Relaxed surfaces of Sr3Te2Sb2MgCd (P3m1)

Miller indices refer to the conventional cell with roughly a = 4.7 Å, c = 16.0 Å. A slab's termination, or an adsorbate's site, needn't be the most stable one. Unless it was free, the lattice is the bulk crystal's, which may come from another functional.

A (01-11) slab (3 Cd, 3 Mg, 6 Sb, 9 Sr and 6 Te atoms), relaxed in r2SCAN+rVV10 with the first 9 atoms held:
27
Lattice="4.6756 0 0 -2.3378 16.404 0 0 0 26.8551" pbc="T T F"
Te 2.338 3.609 11.624
Sr 0 5.887 12.437
Cd 2.338 10.997 12.528
Sb 2.338 8.159 13.251
Sr 0 1.997 13.427
Sb 0 12.248 13.602
Mg 0 9.413 14.324
Sr 2.338 14.511 14.418
Te 2.338 0.384 15.231
Te 0 2.663 7.818
Sr 2.338 4.846 8.442
Cd 0 9.862 9.146
Sb 0 7.101 9.26
Sr 2.338 1.168 9.482
Sb 2.338 11.302 9.62
Mg 2.338 8.266 10.391
Sr 0 13.414 10.612
Te 2.338 15.739 11.166
Te 0 4.663 15.694
Sr 2.338 6.988 16.256
Cd 0 12.167 16.456
Sb 0 9.146 17.215
Sr 2.338 2.831 17.374
Sb 2.338 13.264 17.681
Mg 2.338 10.515 17.831
Sr 0 15.558 18.382
Te 0 1.338 19.034

A (11-20) slab (5 Cd, 5 Mg, 10 Sb, 15 Sr and 10 Te atoms), relaxed in r2SCAN+rVV10:
45
Lattice="8.0984 0 0 0 15.8964 0 0 0 24.7513" pbc="T T F"
Sb 5.432 9.838 7.466
Sb 2.689 6.045 7.559
Te 5.663 2.042 7.69
Te 2.438 13.856 7.686
Sr 0.051 4.095 7.912
Mg 5.247 7.076 7.914
Sr 8.075 11.781 7.904
Cd 2.875 8.823 8.02
Sr 8.097 15.893 8.066
Sr 4.172 4.014 9.931
Sr 3.934 11.861 9.896
Sr 4.049 15.889 9.888
Mg 1.445 6.892 10.008
Cd 6.599 9.058 9.963
Te 1.445 2.063 10.076
Sb 6.799 6.077 10.056
Sb 1.27 9.842 10.094
Te 6.654 13.82 10.062
Te 5.412 1.968 12.376
Sr 8.079 4.034 12.376
Sb 2.756 5.956 12.376
Mg 5.396 7.033 12.376
Cd 2.71 8.867 12.376
Sb 5.339 9.948 12.376
Sr 0.002 11.882 12.376
Te 2.694 13.908 12.376
Sr 0.004 15.891 12.376
Te 1.445 2.063 14.675
Sb 6.799 6.077 14.695
Mg 1.445 6.892 14.744
Sb 1.27 9.842 14.657
Te 6.654 13.82 14.69
Sr 4.172 4.014 14.82
Cd 6.599 9.058 14.788
Sr 3.934 11.861 14.856
Sr 4.049 15.889 14.863
Cd 2.875 8.823 16.731
Sr 8.097 15.893 16.686
Sr 0.051 4.095 16.839
Mg 5.247 7.076 16.837
Sr 8.075 11.781 16.848
Te 5.663 2.042 17.061
Te 2.438 13.856 17.065
Sb 2.689 6.045 17.192
Sb 5.432 9.838 17.285

A (01-12) slab (6 Cd, 6 Mg, 12 Sb, 18 Sr and 12 Te atoms), relaxed in r2SCAN+rVV10 with the first 20 atoms held:
54
Lattice="9.3513 0 0 0 17.8404 0 0 0 26.224" pbc="T T F"
Sr 2.338 1.836 11.308
Sr 7.013 1.836 11.308
Cd 2.338 12.256 12.059
Cd 7.013 12.256 12.059
Te 2.338 4.85 12.802
Te 7.013 4.85 12.802
Sb 0 13.713 12.831
Sb 4.676 13.713 12.831
Sr 0 7.251 13.094
Sr 4.676 7.251 13.094
Sr 2.338 16.1 13.13
Sr 7.013 16.1 13.13
Te 0 0.659 13.422
Te 4.676 0.659 13.422
Sb 2.338 9.647 13.388
Sb 7.013 9.647 13.388
Mg 0 11.106 14.159
Mg 4.676 11.106 14.159
Sr 0 3.674 14.916
Sr 4.676 3.674 14.916
Sr 9.349 0.224 8.168
Cd 0.001 10.421 8.993
Cd 4.675 10.449 9.013
Sb 2.343 11.942 9.141
Sb 7.009 11.94 9.146
Te 0 3.118 9.238
Te 4.677 3.077 9.296
Sr 2.418 5.381 9.534
Sr 6.935 5.382 9.534
Sr 4.674 14.33 9.607
Sb 0.002 7.735 9.702
Sb 4.674 7.779 9.72
Sr 0 14.187 9.688
Te 2.285 16.585 9.735
Te 7.066 16.585 9.741
Mg 2.327 9.147 10.577
Mg 7.024 9.14 10.577
Cd 0.014 14.239 15.633
Cd 4.661 14.248 15.632
Te 0.05 6.773 16.495
Te 4.626 6.772 16.489
Sr 7.014 9.036 16.627
Sr 2.338 9.169 16.55
Sb 2.335 15.613 16.612
Sb 7.015 15.56 16.6
Sr 4.759 0.125 16.67
Sr 9.268 0.128 16.67
Te 7.012 2.437 16.927
Te 2.338 2.392 16.984
Sb 4.678 11.461 17.045
Sb 9.349 11.458 17.05
Mg 2.337 12.941 17.331
Mg 7.014 12.908 17.315
Sr 2.339 5.287 18.052

A (01-13) slab (4 Cd, 4 Mg, 8 Sb, 12 Sr and 8 Te atoms), relaxed in r2SCAN+rVV10 with the first 14 atoms held:
36
Lattice="4.6756 0 0 -2.3378 20.0065 0 0 0 27.3258" pbc="T T F"
Sr 0 14.357 11.278
Sb 2.338 11.955 11.415
Sr -2.338 20.004 12.058
Sb 0 8.056 12.695
Sr 2.338 5.646 12.838
Te 0 3.232 12.984
Mg 2.338 9.63 13.191
Cd 2.338 12.841 14.135
Te 0 19.228 14.35
Sr 2.338 16.815 14.495
Sb 0 14.413 14.632
Sr 2.338 2.457 15.275
Sb 2.338 10.514 15.913
Sr 0 8.105 16.055
Sb 0 9.615 8.048
Te 0 14.465 7.99
Sr 2.338 12.197 8.125
Cd 2.338 8.106 8.225
Sr 0 17.518 9.021
Sb 2.338 5.547 9.401
Te 2.338 0.725 9.705
Sr 0 3.186 9.651
Mg 0 7.092 10.002
Cd 0 10.367 10.822
Te 2.338 16.817 11.143
Te 2.338 5.645 16.193
Mg 0 12.098 16.471
Cd 0 15.39 17.315
Te 0 1.735 17.628
Sr 0 19.273 17.667
Sb 2.338 16.924 18.019
Sr 0 4.955 18.318
Sr 2.338 10.301 19.214
Sb 0 12.893 19.223
Mg 2.338 14.381 19.202
Te 0 8.018 19.34

A (0001) slab (1 Cd, 1 Mg, 2 Sb, 3 Sr and 2 Te atoms), relaxed in r2SCAN+rVV10 with the first 3 atoms held:
9
Lattice="4.6756 0 0 -2.3378 4.0492 0 0 0 29.3179" pbc="T T F"
Te 0 2.699 12.644
Sr 0 0 14.652
Te 2.338 1.35 16.66
Cd 0 2.699 7.998
Sb 2.338 1.35 8.558
Sr 0 0 10.643
Sr 0 0 18.668
Sb 0 2.699 20.785
Mg 2.338 1.35 21.387
